Relaxed crystal structures

CuBe3BS5 (C2221), relaxed in r2SCAN:
{"group": "C222_1", "cell": {"a": 23.629, "b": 4.921, "c": 4.917}, "sites": [["Be", "4a", 0.0503, 0, 0], ["Be", "4a", 0.2499, 0, 0], ["Be", "4a", 0.4478, 0, 0], ["Cu", "4a", 0.652, 0, 0], ["B", "4a", 0.85, 0, 0], ["S", "4b", 0, 0.2619, 0.25], ["S", "8c", 0.1016, 0.774, 0.2714], ["S", "8c", 0.2, 0.2219, 0.2789]]}

CuBe2BS4 (P-421m), relaxed in r2SCAN:
{"group": "P-42_1m", "cell": {"a": 9.609, "c": 4.936}, "sites": [["Cu", "4e", 0.1247, 0.6247, 0.7523], ["B", "4e", 0.3763, 0.8763, 0.7456], ["Be", "8f", 0.1245, 0.1271, 0.7536], ["S", "2a", 0, 0, 0], ["S", "2c", 0, 0.5, 0.0506], ["S", "4e", 0.2652, 0.7652, -0.002], ["S", "8f", 0.2503, 0.9877, 0.528]]}
